Relaxed structures from a DFT study of Si on Al's site at the antiphase boundary on (110) in NiAl (Pm-3m)

They can include metastable forms and reference structures, such as a clean host or a free molecule. Learned potentials proposed many of the starting structures, and made any amorphous part.

A guest at one site (Al71Ni72Si), relaxed in r2SCAN:
144
Lattice="0 8.1003 0 -8.5917 0 0 -1.4319 -2.842 24.3886" pbc="T T T"
Al -7.165 0.42 0.956
Al -4.301 0.419 0.954
Al -1.437 0.419 0.954
Ni -8.596 2.444 0.962
Ni -5.733 2.445 0.961
Ni -2.869 2.444 0.961
Al -7.165 4.468 0.956
Al -4.301 4.469 0.954
Al -1.437 4.468 0.954
Ni -8.597 6.494 0.954
Ni -5.733 6.495 0.955
Ni -2.869 6.494 0.953
Ni -8.598 0.417 2.985
Ni -5.731 0.417 2.984
Ni -2.869 0.418 2.982
Al -7.165 2.444 2.987
Al -4.301 2.445 2.986
Al -1.437 2.444 2.986
Ni -8.598 4.469 2.984
Ni -5.732 4.469 2.984
Ni -2.869 4.467 2.983
Al -7.165 6.495 2.977
Al -4.299 6.494 2.977
Al -1.438 6.495 2.977
Al -7.165 0.428 5.009
Al -4.299 0.428 5.013
Al -1.44 0.428 5.013
Ni -8.6 2.451 5.015
Ni -5.73 2.451 5.014
Ni -2.87 2.452 5.012
Al -7.165 4.475 5.009
Al -4.299 4.476 5.013
Al -1.44 4.476 5.013
Ni -8.601 6.501 4.994
Ni -5.729 6.5 4.994
Ni -2.869 6.502 5
Ni -8.601 0.439 7.033
Ni -5.731 0.439 7.033
Ni -2.87 0.445 7.048
Al -7.165 2.459 7.04
Al -4.31 2.459 7.049
Al -1.429 2.459 7.049
Ni -8.6 4.492 7.032
Ni -5.732 4.492 7.033
Ni -2.87 4.485 7.048
Al -7.165 6.509 7.015
Al -4.298 6.509 7.03
Al -1.441 6.509 7.03
Al -7.165 0.402 9.04
Al -7.165 4.477 9.045
Ni -8.592 6.491 9.047
Ni -5.738 6.491 9.047
Al -4.306 0.417 9.073
Al -1.433 0.417 9.073
Ni -8.555 2.438 9.122
Ni -5.777 2.438 9.122
Ni -2.869 2.439 9.062
Al -4.307 4.462 9.073
Al -1.432 4.462 9.073
Ni -2.87 6.488 9.066
Si -7.166 2.441 11.032
Al -4.287 2.437 11.05
Al -1.452 2.437 11.05
Al -7.165 6.49 11.039
Al -4.322 6.488 11.036
Al -1.418 6.488 11.035
Ni -2.869 0.398 11.073
Ni -8.544 0.458 11.069
Ni -5.786 0.458 11.069
Ni -8.554 4.414 11.069
Ni -5.776 4.414 11.07
Ni -2.869 4.462 11.071
Ni -7.164 3.634 13.136
Ni -7.164 -0.397 13.206
Ni -4.315 -0.376 13.185
Ni -1.423 -0.376 13.184
Al -8.591 1.639 13.225
Al -5.736 1.64 13.226
Al -2.868 1.631 13.237
Ni -4.288 3.67 13.198
Ni -1.45 3.669 13.199
Al -8.595 5.674 13.226
Al -5.733 5.674 13.227
Al -2.868 5.7 13.224
Al -8.596 -0.395 15.203
Al -5.732 -0.395 15.203
Al -2.868 -0.393 15.195
Ni -7.164 1.63 15.207
Ni -4.301 1.632 15.217
Ni -1.434 1.632 15.217
Al -8.591 3.656 15.191
Al -5.737 3.656 15.191
Al -2.868 3.657 15.206
Ni -7.164 5.681 15.211
Ni -4.3 5.681 15.212
Ni -1.435 5.681 15.213
Ni -7.163 -0.419 17.235
Ni -4.3 -0.422 17.227
Ni -1.435 -0.422 17.226
Al -8.594 1.611 17.24
Al -5.734 1.611 17.24
Al -2.868 1.609 17.242
Ni -7.163 3.63 17.221
Ni -4.301 3.628 17.228
Ni -1.434 3.628 17.228
Al -8.595 5.66 17.24
Al -5.733 5.66 17.24
Al -2.868 5.661 17.24
Al -8.597 -0.408 19.261
Al -5.731 -0.408 19.261
Al -2.868 -0.408 19.259
Ni -7.164 1.617 19.269
Ni -4.301 1.619 19.268
Ni -1.436 1.619 19.268
Al -8.594 3.643 19.258
Al -5.734 3.643 19.258
Al -2.868 3.642 19.259
Ni -7.164 5.669 19.267
Ni -4.3 5.667 19.268
Ni -1.437 5.667 19.268
Al -8.596 -2.425 21.29
Al -5.733 -2.425 21.29
Al -2.869 -2.425 21.29
Ni -7.165 -0.399 21.29
Ni -4.3 -0.398 21.29
Ni -1.437 -0.398 21.29
Al -8.597 1.625 21.29
Al -5.732 1.625 21.291
Al -2.869 1.625 21.29
Ni -7.165 3.651 21.287
Ni -4.301 3.652 21.288
Ni -1.436 3.652 21.287
Ni -7.165 -2.425 23.314
Ni -4.3 -2.425 23.314
Ni -1.436 -2.426 23.313
Al -8.597 -0.4 23.319
Al -5.733 -0.399 23.319
Al -2.869 -0.4 23.319
Ni -7.165 1.625 23.314
Ni -4.301 1.625 23.314
Ni -1.436 1.626 23.313
Al -8.596 3.651 23.316
Al -5.733 3.651 23.315
Al -2.869 3.651 23.315

A guest at one site (Al71Ni72Si), relaxed in r2SCAN:
144
Lattice="0 8.1003 0 -8.5917 0 0 -1.4319 -2.842 24.3886" pbc="T T T"
Al -7.165 0.419 0.962
Al -4.301 0.419 0.961
Al -1.437 0.419 0.961
Ni -8.598 2.445 0.96
Ni -5.731 2.445 0.96
Ni -2.869 2.443 0.958
Al -7.165 4.469 0.952
Al -4.299 4.468 0.952
Al -1.438 4.468 0.952
Ni -8.599 6.494 0.96
Ni -5.731 6.494 0.959
Ni -2.869 6.495 0.958
Ni -8.599 0.417 2.996
Ni -5.731 0.417 2.996
Ni -2.869 0.416 2.993
Al -7.165 2.442 2.98
Al -4.299 2.441 2.984
Al -1.439 2.442 2.984
Ni -8.601 4.467 2.975
Ni -5.728 4.467 2.975
Ni -2.869 4.466 2.982
Al -7.165 6.494 2.979
Al -4.298 6.494 2.983
Al -1.44 6.494 2.983
Al -7.165 0.422 5.022
Al -4.311 0.423 5.032
Al -1.428 0.424 5.032
Ni -8.598 2.447 4.999
Ni -5.732 2.447 4.999
Ni -2.87 2.441 5.012
Al -7.165 4.474 4.997
Al -4.297 4.473 5.012
Al -1.442 4.473 5.012
Ni -8.599 6.497 4.995
Ni -5.731 6.496 4.995
Ni -2.869 6.506 5.011
Ni -2.87 0.436 7.043
Al -7.165 2.477 7.01
Al -4.309 2.45 7.035
Al -1.43 2.45 7.034
Ni -8.598 4.486 7.028
Ni -5.733 4.487 7.028
Al -7.165 6.486 7.007
Al -4.308 6.508 7.034
Al -1.431 6.508 7.033
Ni -8.541 0.436 7.112
Ni -5.792 0.436 7.112
Ni -2.87 4.485 7.051
Ni -2.87 2.437 9.05
Si -7.165 0.407 9.078
Al -4.284 0.409 9.066
Al -1.455 0.409 9.067
Ni -8.55 2.381 9.057
Ni -5.781 2.381 9.058
Al -7.165 4.46 9.061
Al -4.32 4.459 9.061
Al -1.419 4.459 9.061
Ni -8.55 6.539 9.052
Ni -5.781 6.539 9.053
Ni -2.87 6.479 9.052
Ni -8.546 0.405 11.014
Ni -5.783 0.405 11.015
Al -4.303 2.428 11.029
Al -1.436 2.427 11.029
Al -4.309 6.485 11.028
Al -1.43 6.485 11.027
Ni -2.869 0.398 11.071
Al -7.165 2.452 11.056
Ni -8.599 4.45 11.071
Ni -5.731 4.45 11.071
Ni -2.869 4.451 11.055
Al -7.165 6.462 11.057
Ni -7.165 -0.382 13.19
Ni -4.305 -0.372 13.178
Ni -1.432 -0.372 13.178
Al -8.593 1.637 13.223
Al -5.734 1.636 13.223
Al -2.868 1.643 13.226
Ni -7.165 3.675 13.203
Ni -4.301 3.669 13.191
Ni -1.436 3.669 13.191
Al -8.601 5.688 13.236
Al -5.727 5.688 13.236
Al -2.868 5.691 13.22
Al -8.597 -0.389 15.199
Al -5.731 -0.389 15.198
Al -2.868 -0.388 15.193
Ni -7.164 1.636 15.214
Ni -4.301 1.635 15.212
Ni -1.435 1.635 15.212
Al -8.598 3.661 15.204
Al -5.73 3.661 15.204
Al -2.868 3.661 15.2
Ni -7.164 5.687 15.216
Ni -4.295 5.687 15.215
Ni -1.441 5.687 15.215
Ni -7.163 -0.418 17.227
Ni -4.298 -0.417 17.226
Ni -1.437 -0.417 17.226
Al -8.596 1.614 17.241
Al -5.732 1.614 17.241
Al -2.868 1.613 17.24
Ni -7.163 3.632 17.232
Ni -4.298 3.632 17.231
Ni -1.437 3.632 17.231
Al -8.597 5.664 17.243
Al -5.731 5.665 17.243
Al -2.868 5.665 17.244
Al -8.596 -0.405 19.259
Al -5.732 -0.405 19.259
Al -2.868 -0.405 19.26
Ni -7.164 1.621 19.268
Ni -4.3 1.621 19.268
Ni -1.437 1.621 19.268
Al -8.596 3.646 19.261
Al -5.732 3.646 19.262
Al -2.868 3.646 19.263
Ni -7.164 5.671 19.271
Ni -4.3 5.671 19.272
Ni -1.436 5.671 19.272
Al -8.596 -2.423 21.294
Al -5.733 -2.423 21.294
Al -2.869 -2.423 21.294
Ni -7.165 -0.395 21.289
Ni -4.301 -0.396 21.289
Ni -1.436 -0.396 21.289
Al -8.597 1.627 21.29
Al -5.732 1.627 21.29
Al -2.869 1.627 21.29
Ni -7.165 3.653 21.291
Ni -4.301 3.654 21.291
Ni -1.436 3.654 21.291
Ni -7.165 -2.425 23.32
Ni -4.301 -2.424 23.32
Ni -1.436 -2.425 23.321
Al -8.596 -0.4 23.319
Al -5.733 -0.399 23.318
Al -2.868 -0.399 23.318
Ni -7.165 1.626 23.312
Ni -4.3 1.626 23.312
Ni -1.436 1.626 23.312
Al -8.596 3.652 23.32
Al -5.733 3.652 23.318
Al -2.869 3.652 23.318

A guest at one site (Al71Ni72Si), relaxed in r2SCAN:
144
Lattice="0 8.1003 0 -8.5917 0 0 -1.4319 -2.842 24.3886" pbc="T T T"
Ni -8.601 6.495 0.95
Ni -5.728 6.495 0.95
Al -7.164 0.42 0.956
Al -4.299 0.42 0.959
Al -1.439 0.42 0.959
Ni -8.599 2.445 0.971
Ni -5.73 2.445 0.971
Ni -2.869 2.444 0.969
Al -7.165 4.469 0.956
Al -4.299 4.468 0.959
Al -1.439 4.468 0.959
Ni -2.869 6.495 0.958
Ni -8.599 0.416 2.979
Ni -5.73 0.415 2.979
Ni -2.869 0.421 2.992
Al -7.164 2.442 2.99
Al -4.31 2.441 3.002
Al -1.428 2.442 3.002
Ni -8.599 4.464 2.98
Ni -5.73 4.464 2.98
Ni -2.869 4.458 2.991
Al -7.164 6.492 2.968
Al -4.297 6.492 2.983
Al -1.441 6.492 2.983
Al -7.165 0.4 4.988
Al -4.307 0.425 5.017
Al -1.431 0.424 5.017
Ni -2.869 2.446 5.005
Al -7.165 4.492 4.989
Al -4.306 4.469 5.017
Al -1.432 4.469 5.017
Ni -8.598 6.495 4.994
Ni -5.731 6.495 4.994
Ni -2.869 6.497 5.014
Ni -8.544 2.447 5.067
Ni -5.786 2.447 5.068
Ni -2.87 0.427 7.038
Ni -8.542 0.492 7.035
Ni -5.79 0.493 7.035
Si -7.165 2.454 7.031
Al -4.284 2.451 7.027
Al -1.454 2.451 7.028
Ni -8.545 4.426 7.037
Ni -5.786 4.426 7.037
Ni -2.87 4.486 7.037
Al -7.165 6.502 7.024
Al -4.322 6.501 7.024
Al -1.417 6.501 7.024
Ni -8.547 2.433 8.997
Ni -5.783 2.433 8.998
Ni -2.87 2.427 9.049
Ni -2.869 6.481 9.033
Al -7.165 0.384 9.083
Al -4.309 0.407 9.054
Al -1.43 0.407 9.053
Al -7.165 4.473 9.083
Al -4.305 4.452 9.056
Al -1.433 4.452 9.056
Ni -8.598 6.477 9.052
Ni -5.733 6.477 9.052
Al -7.165 2.425 11.033
Al -4.312 2.426 11.017
Al -1.427 2.426 11.017
Al -7.166 6.476 11.042
Al -4.296 6.476 11.029
Al -1.443 6.476 11.029
Ni -8.6 0.393 11.074
Ni -5.73 0.393 11.074
Ni -2.869 0.402 11.058
Ni -8.599 4.444 11.074
Ni -5.731 4.444 11.074
Ni -2.869 4.438 11.063
Ni -7.165 -0.379 13.196
Ni -4.296 -0.38 13.191
Ni -1.442 -0.38 13.191
Al -8.597 1.639 13.228
Al -5.731 1.64 13.228
Al -2.868 1.642 13.221
Ni -7.165 3.671 13.194
Ni -4.302 3.669 13.19
Ni -1.436 3.669 13.19
Al -8.598 5.691 13.232
Al -5.73 5.691 13.232
Al -2.868 5.686 13.227
Al -8.597 -0.387 15.202
Al -5.731 -0.386 15.202
Al -2.868 -0.386 15.202
Ni -7.164 1.639 15.215
Ni -4.299 1.639 15.214
Ni -1.438 1.639 15.214
Al -8.597 3.663 15.201
Al -5.732 3.663 15.201
Al -2.868 3.663 15.2
Ni -7.164 5.688 15.219
Ni -4.298 5.688 15.218
Ni -1.438 5.688 15.218
Ni -7.164 -0.413 17.231
Ni -4.299 -0.413 17.232
Ni -1.436 -0.413 17.232
Al -8.597 1.618 17.243
Al -5.732 1.618 17.242
Al -2.868 1.618 17.243
Ni -7.163 3.638 17.229
Ni -4.299 3.637 17.23
Ni -1.436 3.638 17.229
Al -8.596 5.669 17.244
Al -5.732 5.669 17.244
Al -2.868 5.669 17.245
Al -8.596 -0.4 19.264
Al -5.733 -0.401 19.264
Al -2.868 -0.401 19.265
Ni -7.164 1.626 19.27
Ni -4.301 1.625 19.27
Ni -1.436 1.625 19.27
Al -8.596 3.649 19.261
Al -5.732 3.649 19.261
Al -2.868 3.65 19.261
Ni -7.165 5.674 19.271
Ni -4.301 5.675 19.272
Ni -1.436 5.675 19.272
Al -8.597 -2.419 21.294
Al -5.733 -2.419 21.293
Al -2.869 -2.419 21.293
Ni -7.165 -0.393 21.297
Ni -4.301 -0.392 21.296
Ni -1.436 -0.393 21.297
Al -8.596 1.63 21.294
Al -5.733 1.63 21.293
Al -2.869 1.63 21.293
Ni -7.165 3.657 21.289
Ni -4.301 3.657 21.288
Ni -1.436 3.657 21.289
Ni -7.163 -2.421 23.318
Ni -4.301 -2.421 23.318
Ni -1.438 -2.422 23.318
Al -8.596 -0.396 23.326
Al -5.732 -0.396 23.325
Al -2.869 -0.396 23.325
Ni -7.163 1.63 23.318
Ni -4.301 1.629 23.317
Ni -1.438 1.629 23.318
Al -8.596 3.654 23.316
Al -5.731 3.654 23.316
Al -2.87 3.654 23.316

A guest at one site (Al71Ni72Si), relaxed in r2SCAN:
144
Lattice="0 8.1003 0 -8.5917 0 0 -1.4319 -2.842 24.3886" pbc="T T T"
Al -7.164 0.399 0.934
Al -7.165 4.49 0.934
Al -4.307 0.422 0.962
Al -1.431 0.422 0.962
Ni -8.544 2.445 1.023
Ni -5.786 2.445 1.024
Ni -2.869 2.444 0.96
Al -4.307 4.466 0.963
Al -1.43 4.466 0.963
Ni -8.598 6.495 0.952
Ni -5.732 6.495 0.952
Ni -2.869 6.494 0.971
Ni -2.869 0.411 2.98
Ni -8.545 0.472 2.98
Ni -5.784 0.472 2.981
Si -7.165 2.442 2.978
Al -4.283 2.443 2.979
Al -1.455 2.442 2.979
Ni -8.545 4.409 2.981
Ni -5.785 4.409 2.981
Ni -2.869 4.47 2.98
Al -7.165 6.493 2.978
Al -4.32 6.493 2.978
Al -1.417 6.493 2.978
Ni -8.544 2.445 4.932
Ni -5.786 2.445 4.932
Al -7.166 0.402 5.027
Al -4.307 0.425 4.999
Al -1.432 0.425 4.999
Ni -2.87 2.447 4.996
Al -7.166 4.492 5.028
Al -4.308 4.469 4.999
Al -1.431 4.469 4.999
Ni -8.598 6.497 5.001
Ni -5.733 6.497 5.001
Ni -2.869 6.497 4.983
Ni -8.601 0.435 7.04
Ni -5.732 0.434 7.041
Ni -2.87 0.441 7.027
Al -7.165 2.453 7.015
Al -4.311 2.453 7.004
Al -1.428 2.453 7.004
Ni -8.601 4.484 7.042
Ni -5.732 4.484 7.041
Ni -2.87 4.478 7.027
Al -7.165 6.503 7.033
Al -4.298 6.503 7.019
Al -1.441 6.503 7.019
Ni -8.599 2.432 9.039
Ni -5.732 2.432 9.039
Ni -2.87 2.431 9.04
Ni -2.87 6.481 9.048
Al -7.165 0.407 9.064
Al -4.299 0.407 9.06
Al -1.44 0.407 9.06
Al -7.165 4.457 9.064
Al -4.299 4.455 9.06
Al -1.44 4.455 9.06
Ni -8.601 6.482 9.055
Ni -5.73 6.482 9.054
Al -7.165 2.429 11.031
Al -4.301 2.43 11.031
Al -1.438 2.429 11.031
Al -7.165 6.48 11.037
Al -4.3 6.48 11.037
Al -1.439 6.48 11.037
Ni -8.599 0.398 11.069
Ni -5.731 0.398 11.069
Ni -2.869 0.398 11.071
Ni -8.598 4.449 11.069
Ni -5.731 4.449 11.069
Ni -2.869 4.448 11.07
Ni -7.165 -0.378 13.198
Ni -4.301 -0.378 13.199
Ni -1.436 -0.378 13.199
Al -8.596 1.641 13.23
Al -5.732 1.641 13.23
Al -2.868 1.641 13.231
Ni -7.165 3.672 13.194
Ni -4.301 3.672 13.195
Ni -1.437 3.672 13.194
Al -8.596 5.691 13.232
Al -5.732 5.691 13.233
Al -2.868 5.691 13.233
Al -8.596 -0.387 15.208
Al -5.733 -0.387 15.207
Al -2.868 -0.387 15.208
Ni -7.164 1.639 15.218
Ni -4.3 1.639 15.219
Ni -1.435 1.639 15.218
Al -8.596 3.663 15.203
Al -5.732 3.663 15.203
Al -2.868 3.664 15.203
Ni -7.164 5.687 15.22
Ni -4.3 5.689 15.22
Ni -1.435 5.688 15.22
Ni -7.163 -0.416 17.239
Ni -4.3 -0.415 17.237
Ni -1.435 -0.415 17.238
Al -8.596 1.616 17.247
Al -5.733 1.616 17.246
Al -2.868 1.616 17.246
Ni -7.164 3.635 17.23
Ni -4.299 3.635 17.23
Ni -1.435 3.635 17.23
Al -8.596 5.667 17.248
Al -5.732 5.667 17.247
Al -2.868 5.667 17.247
Al -8.596 -0.403 19.271
Al -5.732 -0.403 19.27
Al -2.868 -0.403 19.27
Ni -7.162 1.623 19.275
Ni -4.3 1.622 19.274
Ni -1.438 1.623 19.275
Al -8.596 3.647 19.262
Al -5.731 3.647 19.261
Al -2.869 3.647 19.261
Ni -7.163 5.673 19.275
Ni -4.3 5.673 19.274
Ni -1.438 5.673 19.276
Al -8.596 -2.422 21.294
Al -5.73 -2.421 21.297
Al -2.871 -2.421 21.297
Ni -7.162 -0.395 21.305
Ni -4.301 -0.395 21.303
Ni -1.439 -0.395 21.305
Al -8.596 1.628 21.293
Al -5.73 1.627 21.297
Al -2.871 1.627 21.297
Ni -7.16 3.654 21.285
Ni -4.301 3.655 21.292
Ni -1.441 3.655 21.285
Ni -7.162 -2.423 23.312
Ni -4.3 -2.417 23.326
Ni -1.439 -2.423 23.312
Al -8.596 -0.398 23.329
Al -5.741 -0.398 23.339
Al -2.86 -0.398 23.339
Ni -7.162 1.626 23.312
Ni -4.301 1.621 23.326
Ni -1.439 1.626 23.312
Al -8.596 3.652 23.308
Al -5.729 3.652 23.322
Al -2.872 3.652 23.322

A guest at one site (Al71Ni72Si), relaxed in r2SCAN:
144
Lattice="0 8.1003 0 -8.5917 0 0 -1.4319 -2.842 24.3886" pbc="T T T"
Si -7.165 0.419 0.955
Al -4.283 0.419 0.954
Al -1.455 0.419 0.954
Ni -8.544 2.386 0.956
Ni -5.786 2.386 0.957
Ni -2.869 2.448 0.955
Al -7.165 4.469 0.953
Al -4.321 4.469 0.953
Al -1.417 4.469 0.953
Ni -2.869 6.49 0.956
Ni -8.544 6.553 0.956
Ni -5.786 6.553 0.957
Ni -8.545 0.416 2.915
Ni -5.785 0.416 2.916
Ni -2.869 0.415 2.976
Al -4.307 2.44 2.969
Al -1.431 2.44 2.969
Al -7.165 2.463 2.998
Ni -8.598 4.466 2.983
Ni -5.732 4.466 2.983
Ni -2.869 4.466 2.964
Al -7.165 6.472 2.998
Al -4.307 6.495 2.97
Al -1.431 6.495 2.969
Al -7.165 0.423 4.998
Al -4.309 0.423 4.986
Al -1.429 0.423 4.986
Ni -8.6 2.447 5.001
Ni -5.731 2.447 5.001
Ni -2.87 2.442 4.987
Al -7.166 4.473 5.017
Al -4.298 4.473 5.003
Al -1.441 4.473 5.003
Ni -8.6 6.499 5.001
Ni -5.731 6.499 5.001
Ni -2.869 6.504 4.988
Ni -8.601 0.434 7.024
Ni -5.731 0.434 7.024
Ni -2.87 0.434 7.027
Al -7.165 2.452 7.023
Al -4.299 2.452 7.019
Al -1.44 2.452 7.019
Ni -8.602 4.484 7.044
Ni -5.73 4.484 7.044
Ni -2.87 4.484 7.037
Al -7.165 6.503 7.024
Al -4.299 6.504 7.02
Al -1.44 6.504 7.02
Ni -8.599 2.431 9.047
Ni -5.732 2.43 9.046
Ni -2.87 2.43 9.048
Ni -8.599 6.479 9.048
Ni -5.732 6.48 9.048
Ni -2.87 6.48 9.049
Al -7.165 0.405 9.057
Al -4.301 0.405 9.058
Al -1.438 0.405 9.058
Al -7.165 4.455 9.066
Al -4.3 4.455 9.066
Al -1.439 4.455 9.067
Al -7.165 2.427 11.034
Al -4.301 2.428 11.035
Al -1.438 2.428 11.035
Al -7.165 6.479 11.036
Al -4.302 6.479 11.037
Al -1.438 6.479 11.037
Ni -8.597 0.398 11.067
Ni -5.733 0.397 11.067
Ni -2.869 0.398 11.068
Ni -8.596 4.447 11.074
Ni -5.733 4.447 11.074
Ni -2.869 4.447 11.075
Ni -7.165 -0.377 13.196
Ni -4.301 -0.378 13.197
Ni -1.437 -0.377 13.196
Al -8.596 1.64 13.231
Al -5.732 1.64 13.231
Al -2.868 1.641 13.231
Ni -7.165 3.67 13.198
Ni -4.301 3.671 13.198
Ni -1.436 3.671 13.198
Al -8.596 5.691 13.235
Al -5.732 5.69 13.235
Al -2.868 5.691 13.236
Al -8.596 -0.387 15.207
Al -5.732 -0.387 15.206
Al -2.868 -0.387 15.206
Ni -7.164 1.638 15.218
Ni -4.3 1.639 15.217
Ni -1.436 1.639 15.218
Al -8.596 3.664 15.208
Al -5.732 3.664 15.206
Al -2.868 3.664 15.206
Ni -7.164 5.688 15.225
Ni -4.3 5.689 15.224
Ni -1.436 5.689 15.225
Ni -7.162 -0.413 17.236
Ni -4.299 -0.415 17.235
Ni -1.437 -0.414 17.236
Al -8.596 1.617 17.245
Al -5.731 1.617 17.244
Al -2.87 1.617 17.244
Ni -7.162 3.636 17.236
Ni -4.3 3.636 17.235
Ni -1.437 3.636 17.236
Al -8.596 5.667 17.254
Al -5.732 5.667 17.253
Al -2.868 5.667 17.253
Al -8.596 -0.403 19.264
Al -5.73 -0.404 19.268
Al -2.87 -0.404 19.268
Ni -7.16 1.623 19.266
Ni -4.3 1.622 19.273
Ni -1.441 1.623 19.266
Al -8.596 3.648 19.264
Al -5.73 3.649 19.268
Al -2.87 3.649 19.268
Ni -7.161 5.673 19.287
Ni -4.3 5.673 19.284
Ni -1.439 5.673 19.286
Al -8.596 -2.422 21.303
Al -5.742 -2.422 21.315
Al -2.86 -2.422 21.314
Ni -7.161 -0.396 21.289
Ni -4.301 -0.401 21.302
Ni -1.439 -0.395 21.288
Al -8.596 1.628 21.283
Al -5.729 1.629 21.297
Al -2.872 1.629 21.297
Ni -7.162 3.655 21.289
Ni -4.3 3.662 21.302
Ni -1.439 3.656 21.289
Ni -4.3 -2.423 23.319
Al -8.596 -0.377 23.298
Al -5.739 -0.4 23.326
Al -2.862 -0.401 23.326
Ni -7.163 1.627 23.31
Ni -4.301 1.627 23.33
Ni -1.438 1.627 23.31
Al -8.596 3.632 23.298
Al -5.739 3.656 23.326
Al -2.863 3.655 23.326
Ni -7.217 -2.423 23.382
Ni -1.384 -2.423 23.381
